Relaxed structures from a DFT study of these cases:
- aniline adsorbed on dried amorphous SiO2, with strained, exposed Si and 1.4 free OH per nm²
- the reaction aniline → NHPh* + H* (by N-H scission, opening one of the surface's Si-O bonds) on dried amorphous SiO2, with strained, exposed Si and 1.4 free OH per nm²

They can include metastable forms and reference structures, such as a clean host or a free molecule. Learned potentials proposed many of the starting structures, and made any amorphous part.

A slab (C6H15NO58Si29), relaxed in r2SCAN+rVV10 with the first 34 atoms held:
109
Lattice="12.0481 0 0 -0.1842 12.0409 0 0 0 30" pbc="T T F"
H 6.495 8.504 6
H 1.397 2.37 6.221
H 5.891 4.253 6.189
H 11.44 11.547 6.236
O 0.269 11.59 6.618
O 0.771 2.226 6.933
O 8.161 3.645 7.092
H 10.634 4.226 7.212
Si 6.606 3.958 7.436
Si 6.571 8.685 7.449
Si 0.771 0.764 7.654
O 7.192 10.182 7.744
H 2.94 4.14 7.884
Si 9.444 3.98 8.027
O 5.941 2.668 8.148
O 7.549 7.546 8.092
O 5.076 8.57 8.086
O 2.237 0.405 8.21
O 6.488 5.182 8.481
O 9.145 0.083 8.704
O 11.695 0.874 8.784
O 9.067 5.368 8.81
O 3.884 10.753 8.875
O 9.703 2.679 8.951
Si 7.654 6.183 8.968
Si 7.948 10.878 9
Si 3.326 0.06 9.346
Si 10.2 1.178 9.301
Si 4.285 9.267 9.312
O 8.806 9.659 9.647
O 2.968 8.441 9.835
O 6.863 11.426 10.101
O 5.329 9.28 10.562
O 2.308 11.819 10.685
Si 2.991 4.28 9.366
O 3.066 5.874 9.542
Si 5.356 2.495 9.631
O 4.487 1.139 9.656
O 4.355 3.691 10.016
O 1.764 3.618 10.223
O 7.375 6.423 10.542
O 6.671 2.61 10.559
Si 2.871 7.04 10.613
O 10.405 1.042 10.878
Si 9.173 9.522 11.244
O 1.425 6.797 11.31
O 10.651 10.073 11.556
O 9.194 3.196 11.701
O 4.114 7.122 11.666
Si 7.115 11.611 11.69
Si 7.71 2.538 11.773
Si 1.369 3.279 11.774
O 9.034 7.998 11.768
O 11.819 3.078 11.88
O 8.065 0.966 11.975
Si 10.471 2.198 12.01
Si 7.745 7.036 11.986
Si 5.057 8.426 11.954
O 8.074 10.381 12.081
Si 2.044 0.273 12.169
O 2.119 1.911 12.254
O 6.476 7.909 12.525
O 0.336 11.871 12.472
O 1.758 4.591 12.697
O 5.853 11.783 12.697
Si 1.2 6.132 12.775
Si 11.359 10.679 12.895
O 4.313 9.362 13.029
O 6.986 3.124 13.069
O 8.063 5.917 13.105
O 11.725 6.103 13.349
O 2.848 11.618 13.258
O 10.383 1.444 13.413
O 0.288 9.482 13.436
O 1.948 7.224 13.749
O 10.193 11.123 13.937
Si 3.622 10.421 14.035
Si 6.301 0.031 14.318
Si 9.423 0.47 14.385
Si 1.208 8.553 14.38
O 7.72 11.681 14.533
Si 7.369 2.75 14.604
Si 8.19 5.737 14.723
O 6.172 1.587 14.882
Si 11.353 6.37 14.929
O 2.474 9.522 14.865
O 4.857 11.141 14.907
O 8.7 1.943 14.962
O 9.753 6.131 15.09
H 7.111 7.646 15.131
O 7.652 4.259 15.22
O 0.05 7.815 15.345
O 7.219 6.771 15.51
H 11.322 2.696 15.601
H 1.677 3.228 15.6
C -0.002 1.94 15.872
C 1.355 2.233 15.882
O -0.017 5.244 15.897
N 10.216 0.319 16.122
C 11.642 0.651 16.189
C 2.287 1.262 16.232
H 3.345 1.495 16.225
H 0.773 5.524 16.363
H 9.901 11.396 16.423
C 0.322 11.71 16.539
C 1.676 12.027 16.574
H 9.682 0.929 16.738
H -0.015 10.705 16.777
H 2.393 11.267 16.853

A slab (C6H15NO58Si29), relaxed in r2SCAN+rVV10 with the first 34 atoms held:
109
Lattice="12.0481 0 0 -0.1842 12.0409 0 0 0 30" pbc="T T F"
H 6.495 8.504 6
H 1.397 2.37 6.221
H 5.891 4.253 6.189
H 11.44 11.547 6.236
O 0.269 11.59 6.618
O 0.771 2.226 6.933
O 8.161 3.645 7.092
H 10.634 4.226 7.212
Si 6.606 3.958 7.436
Si 6.571 8.685 7.449
Si 0.771 0.764 7.654
O 7.192 10.182 7.744
H 2.94 4.14 7.884
Si 9.444 3.98 8.027
O 5.941 2.668 8.148
O 7.549 7.546 8.092
O 5.076 8.57 8.086
O 2.237 0.405 8.21
O 6.488 5.182 8.481
O 9.145 0.083 8.704
O 11.695 0.874 8.784
O 9.067 5.368 8.81
O 3.884 10.753 8.875
O 9.703 2.679 8.951
Si 7.654 6.183 8.968
Si 7.948 10.878 9
Si 3.326 0.06 9.346
Si 10.2 1.178 9.301
Si 4.285 9.267 9.312
O 8.806 9.659 9.647
O 2.968 8.441 9.835
O 6.863 11.426 10.101
O 5.329 9.28 10.562
O 2.308 11.819 10.685
Si 2.991 4.281 9.366
O 3.063 5.876 9.541
Si 5.355 2.496 9.63
O 4.487 1.14 9.657
O 4.355 3.693 10.016
O 1.763 3.618 10.221
O 7.385 6.418 10.546
O 6.671 2.612 10.557
Si 2.865 7.041 10.613
O 10.411 1.046 10.878
Si 9.173 9.52 11.245
O 1.42 6.791 11.313
O 10.653 10.071 11.552
O 9.196 3.2 11.695
O 4.106 7.123 11.669
Si 7.117 11.612 11.689
Si 7.714 2.54 11.767
Si 1.375 3.284 11.774
O 9.032 7.998 11.771
O 11.824 3.086 11.888
O 8.07 0.967 11.969
Si 10.475 2.206 12.005
Si 7.746 7.035 11.995
Si 5.054 8.426 11.953
O 8.076 10.383 12.079
Si 2.045 0.276 12.167
O 2.123 1.914 12.253
O 6.464 7.892 12.522
O 0.334 11.881 12.466
O 1.777 4.592 12.697
O 5.853 11.789 12.694
Si 1.215 6.133 12.786
Si 11.363 10.682 12.887
O 4.313 9.365 13.029
O 6.991 3.122 13.066
O 8.067 5.915 13.117
O 2.847 11.623 13.257
O 10.378 1.455 13.41
O 11.75 6.082 13.382
O 0.301 9.497 13.432
O 1.962 7.241 13.741
O 10.195 11.132 13.924
Si 3.623 10.426 14.034
Si 6.301 0.034 14.315
Si 9.42 0.471 14.376
Si 1.214 8.561 14.38
O 7.722 11.693 14.524
Si 7.372 2.752 14.6
Si 8.223 5.747 14.734
O 6.175 1.592 14.882
O 2.478 9.533 14.871
O 4.856 11.151 14.905
O 8.707 1.953 14.97
Si 11.384 6.372 14.959
O 9.783 6.09 15.125
O 7.637 4.27 15.212
O 0.051 7.829 15.333
H 11.276 2.631 15.446
H 6.455 6.95 15.369
H 1.636 3.251 15.494
O 7.396 6.887 15.538
C -0.021 1.933 15.8
C 1.328 2.261 15.807
O 0.096 5.336 15.96
N 10.217 0.3 16.112
C 11.638 0.654 16.175
C 2.273 1.317 16.199
H 3.327 1.567 16.185
H 11.647 4.572 16.256
H 9.92 11.367 16.387
C 1.867 0.047 16.583
C 0.334 11.745 16.564
H 9.675 0.885 16.746
H 0.016 10.745 16.84
H 2.414 11.349 16.884

A slab (C6H15NO58Si29), relaxed in r2SCAN+rVV10 with the first 34 atoms held:
109
Lattice="12.0481 0 0 -0.1842 12.0409 0 0 0 30" pbc="T T F"
H 6.495 8.504 6
H 1.397 2.37 6.221
H 5.891 4.253 6.189
H 11.44 11.547 6.236
O 0.269 11.59 6.618
O 0.771 2.226 6.933
O 8.161 3.645 7.092
H 10.634 4.226 7.212
Si 6.606 3.958 7.436
Si 6.571 8.685 7.449
Si 0.771 0.764 7.654
O 7.192 10.182 7.744
H 2.94 4.14 7.884
Si 9.444 3.98 8.027
O 5.941 2.668 8.148
O 7.549 7.546 8.092
O 5.076 8.57 8.086
O 2.237 0.405 8.21
O 6.488 5.182 8.481
O 9.145 0.083 8.704
O 11.695 0.874 8.784
O 9.067 5.368 8.81
O 3.884 10.753 8.875
O 9.703 2.679 8.951
Si 7.654 6.183 8.968
Si 7.948 10.878 9
Si 3.326 0.06 9.346
Si 10.2 1.178 9.301
Si 4.285 9.267 9.312
O 8.806 9.659 9.647
O 2.968 8.441 9.835
O 6.863 11.426 10.101
O 5.329 9.28 10.562
O 2.308 11.819 10.685
Si 2.99 4.282 9.366
O 3.062 5.876 9.543
Si 5.355 2.497 9.631
O 4.487 1.14 9.657
O 4.354 3.693 10.016
O 1.762 3.62 10.222
O 7.382 6.422 10.544
O 6.669 2.615 10.558
Si 2.863 7.042 10.615
O 10.412 1.046 10.878
Si 9.172 9.522 11.245
O 1.419 6.79 11.315
O 10.652 10.073 11.554
O 9.196 3.2 11.692
O 4.105 7.125 11.67
Si 7.117 11.614 11.689
Si 7.714 2.541 11.767
Si 1.374 3.284 11.775
O 9.032 8 11.77
O 11.823 3.085 11.888
O 8.07 0.968 11.965
Si 10.474 2.205 12.004
Si 7.747 7.035 11.992
Si 5.054 8.426 11.953
O 8.074 10.383 12.08
Si 2.045 0.277 12.168
O 2.124 1.915 12.252
O 6.463 7.887 12.526
O 0.334 11.882 12.467
O 1.773 4.592 12.699
O 5.854 11.793 12.695
Si 1.213 6.133 12.789
Si 11.364 10.683 12.889
O 4.319 9.366 13.034
O 6.994 3.123 13.067
O 8.073 5.91 13.108
O 2.849 11.623 13.256
O 10.376 1.455 13.409
O 11.747 6.084 13.386
O 0.301 9.497 13.432
O 1.96 7.241 13.744
O 10.196 11.133 13.928
Si 3.624 10.428 14.035
Si 6.302 0.038 14.316
Si 9.422 0.472 14.379
Si 1.214 8.562 14.382
O 7.723 11.696 14.524
Si 7.376 2.756 14.603
Si 8.221 5.752 14.726
O 6.177 1.596 14.883
O 2.478 9.535 14.871
O 4.857 11.154 14.906
O 8.71 1.954 14.974
Si 11.38 6.375 14.963
O 9.779 6.096 15.13
O 7.645 4.273 15.21
H 6.488 7.068 15.184
O 0.05 7.832 15.336
H 11.294 2.633 15.429
H 1.654 3.244 15.482
O 7.375 6.896 15.505
C -0.008 1.934 15.79
C 1.342 2.257 15.8
O 0.091 5.339 15.965
N 10.224 0.309 16.112
C 11.646 0.659 16.173
C 2.283 1.314 16.202
H 3.338 1.562 16.193
H 11.643 4.576 16.266
H 9.925 11.38 16.398
C 1.872 0.048 16.594
C 0.338 11.75 16.572
H 9.685 0.901 16.742
H 0.016 10.753 16.856
H 2.416 11.35 16.903

A slab (C6H15NO58Si29), relaxed in r2SCAN+rVV10 with the first 34 atoms held:
109
Lattice="12.0481 0 0 -0.1842 12.0409 0 0 0 30" pbc="T T F"
H 6.495 8.504 6
H 1.397 2.37 6.221
H 5.891 4.253 6.189
H 11.44 11.547 6.236
O 0.269 11.59 6.618
O 0.771 2.226 6.933
O 8.161 3.645 7.092
H 10.634 4.226 7.212
Si 6.606 3.958 7.436
Si 6.571 8.685 7.449
Si 0.771 0.764 7.654
O 7.192 10.182 7.744
H 2.94 4.14 7.884
Si 9.444 3.98 8.027
O 5.941 2.668 8.148
O 7.549 7.546 8.092
O 5.076 8.57 8.086
O 2.237 0.405 8.21
O 6.488 5.182 8.481
O 9.145 0.083 8.704
O 11.695 0.874 8.784
O 9.067 5.368 8.81
O 3.884 10.753 8.875
O 9.703 2.679 8.951
Si 7.654 6.183 8.968
Si 7.948 10.878 9
Si 3.326 0.06 9.346
Si 10.2 1.178 9.301
Si 4.285 9.267 9.312
O 8.806 9.659 9.647
O 2.968 8.441 9.835
O 6.863 11.426 10.101
O 5.329 9.28 10.562
O 2.308 11.819 10.685
Si 2.981 4.289 9.357
O 3.063 5.882 9.532
Si 5.343 2.503 9.634
O 4.482 1.143 9.651
O 4.341 3.699 10.01
O 1.751 3.627 10.204
O 6.6 2.626 10.64
O 7.39 6.403 10.55
Si 2.853 7.042 10.606
O 10.455 1.071 10.869
O 1.397 6.808 11.279
Si 9.111 9.518 11.276
O 9.165 3.235 11.555
O 4.092 7.12 11.671
O 10.527 10.158 11.721
Si 7.069 11.612 11.685
Si 7.729 2.51 11.767
Si 1.369 3.318 11.763
O 9.015 7.987 11.781
O 8.112 0.93 11.886
Si 10.456 2.29 11.926
O 11.81 3.151 11.871
Si 5.055 8.422 11.949
Si 7.744 6.994 12.017
O 7.953 10.327 12.081
Si 2.025 0.291 12.161
O 2.097 1.932 12.235
O 6.447 7.851 12.517
O 0.307 11.915 12.487
O 5.787 11.898 12.645
O 1.775 4.634 12.663
Si 1.187 6.167 12.761
O 4.308 9.369 13.018
Si 11.332 10.76 13.004
O 8.063 5.865 13.13
O 7.178 2.973 13.185
O 10.231 1.584 13.34
O 11.723 6.12 13.342
O 2.814 11.626 13.258
O 0.233 9.567 13.555
O 1.931 7.305 13.686
H 4.714 6.109 13.813
H 4.47 3.766 13.996
Si 3.605 10.428 14.025
O 10.251 11.322 14.133
Si 9.323 0.514 14.218
Si 6.265 0.055 14.281
O 7.695 11.691 14.318
Si 1.183 8.576 14.42
Si 7.513 2.648 14.748
Si 8.242 5.706 14.768
N 4.658 6.294 14.808
Si 11.389 6.348 14.947
H 4.165 7.171 14.927
O 2.476 9.536 14.874
O 4.846 11.159 14.866
O 6.252 1.552 14.977
C 4.013 3.95 14.964
O 9.79 6.127 15.111
O 8.805 1.743 15.221
H 3.422 1.915 15.239
O 7.829 4.165 15.266
H 6.333 6.622 15.368
O 0.069 7.788 15.36
C 4.015 5.239 15.496
O 7.302 6.742 15.545
C 3.413 2.912 15.663
H 11.846 4.374 15.922
O 0.126 5.273 15.867
C 3.422 5.473 16.736
C 2.814 3.145 16.895
H 3.424 6.476 17.15
H 2.351 2.332 17.441
C 2.825 4.431 17.427
H 2.353 4.628 18.381

A slab (C6H15NO58Si29), relaxed in r2SCAN+rVV10 with the first 34 atoms held:
109
Lattice="12.0481 0 0 -0.1842 12.0409 0 0 0 30" pbc="T T F"
H 6.495 8.504 6
H 1.397 2.37 6.221
H 5.891 4.253 6.189
H 11.44 11.547 6.236
O 0.269 11.59 6.618
O 0.771 2.226 6.933
O 8.161 3.645 7.092
H 10.634 4.226 7.212
Si 6.606 3.958 7.436
Si 6.571 8.685 7.449
Si 0.771 0.764 7.654
O 7.192 10.182 7.744
H 2.94 4.14 7.884
Si 9.444 3.98 8.027
O 5.941 2.668 8.148
O 7.549 7.546 8.092
O 5.076 8.57 8.086
O 2.237 0.405 8.21
O 6.488 5.182 8.481
O 9.145 0.083 8.704
O 11.695 0.874 8.784
O 9.067 5.368 8.81
O 3.884 10.753 8.875
O 9.703 2.679 8.951
Si 7.654 6.183 8.968
Si 7.948 10.878 9
Si 3.326 0.06 9.346
Si 10.2 1.178 9.301
Si 4.285 9.267 9.312
O 8.806 9.659 9.647
O 2.968 8.441 9.835
O 6.863 11.426 10.101
O 5.329 9.28 10.562
O 2.308 11.819 10.685
Si 3.071 4.293 9.357
O 3.155 5.884 9.521
O 4.478 1.136 9.64
Si 5.378 2.457 9.633
O 4.429 3.691 10.03
O 1.835 3.632 10.191
O 7.373 6.401 10.547
O 6.692 2.375 10.581
Si 2.872 7.032 10.599
O 10.388 1.059 10.875
O 1.407 6.737 11.232
Si 9.119 9.493 11.257
O 9.148 3.206 11.581
O 10.56 10.112 11.609
O 11.82 3.178 11.732
Si 1.388 3.323 11.723
O 4.086 7.124 11.679
Si 7.046 11.57 11.705
Si 7.724 2.484 11.792
O 9.005 7.972 11.774
Si 10.489 2.303 11.91
Si 7.712 7.006 12.011
Si 5.029 8.429 11.964
O 7.968 10.313 12.076
Si 1.992 0.284 12.151
O 8.157 0.878 12.175
O 2.068 1.929 12.232
O 0.264 11.918 12.426
O 6.443 7.89 12.519
O 5.736 11.89 12.599
O 1.762 4.608 12.679
Si 1.161 6.153 12.736
Si 11.273 10.768 12.922
O 4.267 9.389 13.004
O 7.001 3.077 13.068
O 8.028 5.89 13.132
O 2.76 11.618 13.247
O 10.356 1.635 13.344
O 11.696 6.058 13.309
O 1.855 7.33 13.635
O 0.143 9.6 13.563
Si 9.146 0.552 13.933
O 10.048 11.326 13.876
Si 3.526 10.412 14.025
Si 6.167 0.051 14.262
Si 1.1 8.582 14.398
O 7.565 11.659 14.373
H 11.772 2.427 14.558
Si 7.33 2.708 14.628
H 1.306 2.935 14.574
Si 8.208 5.689 14.755
O 2.395 9.529 14.85
O 6.093 1.598 14.869
O 8.65 1.817 14.915
Si 11.383 6.286 14.929
O 4.766 11.157 14.854
N 0.526 2.636 15.147
O 9.769 6.057 15.085
O 7.655 4.195 15.22
O -0.021 7.776 15.31
O 7.246 6.686 15.588
H 7.493 7.611 15.647
H 0.158 4.285 15.725
H 2.995 1.822 15.763
C 0.872 1.524 15.946
O 0.151 5.267 15.852
C 2.209 1.217 16.204
H 10.877 1.008 16.354
C 11.916 0.741 16.517
C 2.53 0.139 17.018
H 3.388 11.954 17.209
C 0.015 11.695 17.314
C 1.347 11.387 17.57
H 11.274 11.09 17.745
H 1.603 10.54 18.194

A slab (C6H15NO58Si29), relaxed in r2SCAN+rVV10 with the first 34 atoms held:
109
Lattice="12.0481 0 0 -0.1842 12.0409 0 0 0 30" pbc="T T F"
H 6.495 8.504 6
H 1.397 2.37 6.221
H 5.891 4.253 6.189
H 11.44 11.547 6.236
O 0.269 11.59 6.618
O 0.771 2.226 6.933
O 8.161 3.645 7.092
H 10.634 4.226 7.212
Si 6.606 3.958 7.436
Si 6.571 8.685 7.449
Si 0.771 0.764 7.654
O 7.192 10.182 7.744
H 2.94 4.14 7.884
Si 9.444 3.98 8.027
O 5.941 2.668 8.148
O 7.549 7.546 8.092
O 5.076 8.57 8.086
O 2.237 0.405 8.21
O 6.488 5.182 8.481
O 9.145 0.083 8.704
O 11.695 0.874 8.784
O 9.067 5.368 8.81
O 3.884 10.753 8.875
O 9.703 2.679 8.951
Si 7.654 6.183 8.968
Si 7.948 10.878 9
Si 3.326 0.06 9.346
Si 10.2 1.178 9.301
Si 4.285 9.267 9.312
O 8.806 9.659 9.647
O 2.968 8.441 9.835
O 6.863 11.426 10.101
O 5.329 9.28 10.562
O 2.308 11.819 10.685
Si 2.999 4.277 9.363
O 3.087 5.872 9.525
Si 5.359 2.491 9.63
O 4.488 1.136 9.655
O 4.359 3.686 10.02
O 1.767 3.619 10.217
O 7.378 6.418 10.545
O 6.678 2.594 10.553
Si 2.875 7.034 10.596
O 10.403 1.043 10.883
Si 9.162 9.514 11.247
O 1.42 6.784 11.268
O 10.641 10.064 11.558
O 9.193 3.191 11.708
O 4.107 7.115 11.661
Si 7.108 11.607 11.691
Si 7.711 2.53 11.77
Si 1.367 3.282 11.766
O 9.023 7.992 11.773
O 11.817 3.08 11.877
Si 5.048 8.422 11.95
O 8.068 0.957 11.987
Si 10.472 2.197 12.018
Si 7.735 7.031 11.996
O 8.061 10.373 12.08
Si 2.033 0.273 12.164
O 2.111 1.911 12.251
O 6.456 7.893 12.523
O 0.322 11.873 12.455
O 1.749 4.597 12.685
Si 1.191 6.14 12.739
O 5.83 11.79 12.679
Si 11.346 10.684 12.89
O 4.291 9.357 13.02
O 6.975 3.118 13.058
O 8.046 5.907 13.115
O 11.704 6.129 13.28
O 2.822 11.615 13.264
O 10.39 1.468 13.441
O 0.266 9.5 13.466
O 1.938 7.243 13.701
O 10.178 11.145 13.923
Si 3.604 10.414 14.028
Si 6.273 0.034 14.301
Si 9.393 0.478 14.375
Si 1.195 8.541 14.376
O 7.692 11.693 14.506
Si 7.347 2.749 14.595
Si 8.218 5.735 14.729
O 6.15 1.59 14.872
Si 11.379 6.339 14.88
O 2.457 9.52 14.87
O 4.836 11.142 14.894
O 8.682 1.95 14.967
O 9.785 6.072 15.09
O 7.613 4.265 15.208
O 0.043 7.779 15.327
H -0.047 4.313 15.535
H 6.456 6.89 15.461
O 7.411 6.877 15.552
O 0.141 5.23 15.757
N 10.032 0.189 16.16
H -0.009 10.719 16.158
H 9.776 11.224 16.305
C 11.391 0.633 16.444
C 0.196 11.759 16.385
C 1.678 0.151 16.629
H 2.307 11.479 16.593
H 9.371 0.657 16.777
C 11.616 1.967 16.752
H 10.784 2.662 16.794
C 1.924 1.483 16.933
C 0.87 2.387 17.003
H 2.937 1.817 17.119
H 1.057 3.423 17.256

A slab (C6H15NO58Si29), relaxed in r2SCAN+rVV10 with the first 34 atoms held:
109
Lattice="12.0481 0 0 -0.1842 12.0409 0 0 0 30" pbc="T T F"
H 6.495 8.504 6
H 1.397 2.37 6.221
H 5.891 4.253 6.189
H 11.44 11.547 6.236
O 0.269 11.59 6.618
O 0.771 2.226 6.933
O 8.161 3.645 7.092
H 10.634 4.226 7.212
Si 6.606 3.958 7.436
Si 6.571 8.685 7.449
Si 0.771 0.764 7.654
O 7.192 10.182 7.744
H 2.94 4.14 7.884
Si 9.444 3.98 8.027
O 5.941 2.668 8.148
O 7.549 7.546 8.092
O 5.076 8.57 8.086
O 2.237 0.405 8.21
O 6.488 5.182 8.481
O 9.145 0.083 8.704
O 11.695 0.874 8.784
O 9.067 5.368 8.81
O 3.884 10.753 8.875
O 9.703 2.679 8.951
Si 7.654 6.183 8.968
Si 7.948 10.878 9
Si 3.326 0.06 9.346
Si 10.2 1.178 9.301
Si 4.285 9.267 9.312
O 8.806 9.659 9.647
O 2.968 8.441 9.835
O 6.863 11.426 10.101
O 5.329 9.28 10.562
O 2.308 11.819 10.685
Si 2.929 4.269 9.379
Si 5.334 2.516 9.623
O 3.035 5.862 9.566
O 4.5 1.133 9.661
O 4.291 3.669 10.018
O 1.692 3.593 10.235
O 6.66 2.743 10.52
O 7.403 6.451 10.54
Si 2.885 7.043 10.636
O 10.361 1.001 10.883
Si 9.266 9.567 11.219
O 1.479 6.759 11.388
O 10.824 9.952 11.385
Si 7.677 2.66 11.747
O 4.145 7.141 11.67
Si 7.166 11.663 11.682
Si 1.334 3.211 11.796
O 9.213 3.204 11.752
O 9.057 8.066 11.774
O 7.955 1.088 11.948
O 11.799 2.92 12.016
Si 7.77 7.107 11.968
Si 5.074 8.451 11.963
Si 10.403 2.103 12.06
O 8.283 10.56 12.07
Si 2.082 0.245 12.179
O 2.133 1.871 12.253
O 6.515 7.987 12.499
O 0.397 11.757 12.48
O 1.759 4.496 12.718
Si 11.708 10.326 12.697
O 5.905 11.757 12.713
Si 1.275 6.051 12.837
O 6.944 3.34 12.996
O 0.814 9.202 12.955
O 8.089 6.005 13.095
O 4.366 9.391 13.056
O 2.905 11.634 13.262
O 10.161 1.248 13.425
O 11.786 6.061 13.377
O 2.105 7.032 13.859
O 10.684 10.292 13.94
Si 3.663 10.444 14.057
Si 6.229 0.183 14.3
Si 1.399 8.455 14.283
Si 7.183 3.046 14.563
H 10.636 10.987 14.613
O 7.657 11.953 14.637
Si 9.168 0.907 14.675
Si 8.166 5.942 14.718
O 6.075 1.78 14.766
Si 11.377 6.466 14.917
O 2.542 9.509 14.871
O 4.855 11.25 14.923
O 8.577 2.374 15.032
O 9.758 6.234 15.077
O 7.398 4.55 15.192
O 0.085 7.935 15.164
H 11.361 2.616 15.256
H 7.608 7.983 15.413
H 1.69 3.185 15.508
O 7.294 7.079 15.47
C -0.003 1.892 15.685
C 1.342 2.209 15.824
N 10.223 0.254 15.85
O 0.042 5.493 16.007
C 11.573 0.634 16.069
H 11.595 4.737 16.328
C 2.23 1.287 16.368
H 3.279 1.535 16.469
H 9.681 11.629 16.519
C 0.233 11.756 16.624
C 1.757 0.047 16.779
H -0.121 10.77 16.91
H 2.252 11.358 17.202

A slab (C6H15NO58Si29), relaxed in r2SCAN+rVV10 with the first 34 atoms held:
109
Lattice="12.0481 0 0 -0.1842 12.0409 0 0 0 30" pbc="T T F"
H 6.495 8.504 6
H 1.397 2.37 6.221
H 5.891 4.253 6.189
H 11.44 11.547 6.235
O 0.269 11.591 6.618
O 0.771 2.226 6.933
O 8.161 3.645 7.092
H 10.633 4.226 7.212
Si 6.606 3.958 7.436
Si 6.571 8.685 7.449
Si 0.771 0.764 7.654
O 7.192 10.182 7.744
H 2.94 4.14 7.884
Si 9.444 3.98 8.027
O 5.941 2.668 8.148
O 7.549 7.546 8.092
O 5.076 8.57 8.086
O 2.237 0.405 8.21
O 6.488 5.182 8.481
O 9.145 0.083 8.704
O 11.695 0.874 8.784
O 9.067 5.368 8.81
O 3.884 10.753 8.875
O 9.703 2.679 8.951
Si 7.654 6.183 8.968
Si 7.948 10.878 9.001
Si 3.326 0.06 9.346
Si 10.2 1.178 9.301
Si 4.285 9.267 9.312
O 8.806 9.659 9.647
O 2.968 8.441 9.835
O 6.863 11.426 10.101
O 5.329 9.28 10.562
O 2.308 11.819 10.685
Si 2.993 4.279 9.366
O 3.065 5.873 9.54
Si 5.357 2.494 9.63
O 4.486 1.139 9.656
O 4.358 3.692 10.017
O 1.767 3.616 10.222
O 7.38 6.419 10.545
O 6.675 2.605 10.552
Si 2.867 7.04 10.61
O 10.408 1.046 10.879
Si 9.169 9.519 11.246
O 1.419 6.796 11.306
O 10.648 10.069 11.56
O 9.192 3.198 11.701
O 4.105 7.122 11.668
Si 7.115 11.611 11.69
Si 7.711 2.536 11.768
Si 1.37 3.279 11.772
O 9.03 7.995 11.77
O 11.819 3.086 11.878
O 8.068 0.964 11.975
Si 10.473 2.203 12.009
Si 7.744 7.032 11.994
Si 5.055 8.424 11.951
O 8.07 10.379 12.08
Si 2.041 0.272 12.169
O 2.117 1.91 12.255
O 6.462 7.889 12.524
O 0.334 11.868 12.47
O 1.766 4.592 12.695
O 5.85 11.786 12.695
Si 1.203 6.132 12.771
Si 11.355 10.68 12.897
O 4.313 9.361 13.029
O 6.975 3.122 13.058
O 8.061 5.908 13.111
O 2.845 11.616 13.257
O 10.387 1.453 13.414
O 11.731 6.099 13.352
O 0.283 9.484 13.445
O 1.953 7.225 13.744
O 10.19 11.133 13.935
Si 3.623 10.423 14.033
Si 6.299 0.033 14.316
Si 9.42 0.479 14.38
Si 1.209 8.553 14.38
O 7.718 11.695 14.529
Si 7.359 2.755 14.593
Si 8.221 5.741 14.728
O 6.165 1.592 14.879
Si 11.374 6.357 14.936
O 2.478 9.518 14.866
O 4.854 11.146 14.906
O 8.696 1.958 14.951
O 9.783 6.086 15.107
O 7.621 4.271 15.205
H 6.476 7.003 15.299
O 0.062 7.806 15.35
O 7.4 6.89 15.528
H 11.329 2.694 15.589
H 1.687 3.205 15.578
C 0 1.933 15.864
C 1.359 2.216 15.87
O 0.023 5.234 15.895
N 10.205 0.329 16.121
C 11.633 0.65 16.19
C 2.284 1.24 16.223
H 3.345 1.462 16.21
H 0.828 5.511 16.335
H 9.879 11.409 16.424
C 0.306 11.704 16.546
C 1.662 12.011 16.577
H 9.674 0.947 16.732
H -0.039 10.704 16.791
H 2.374 11.248 16.86
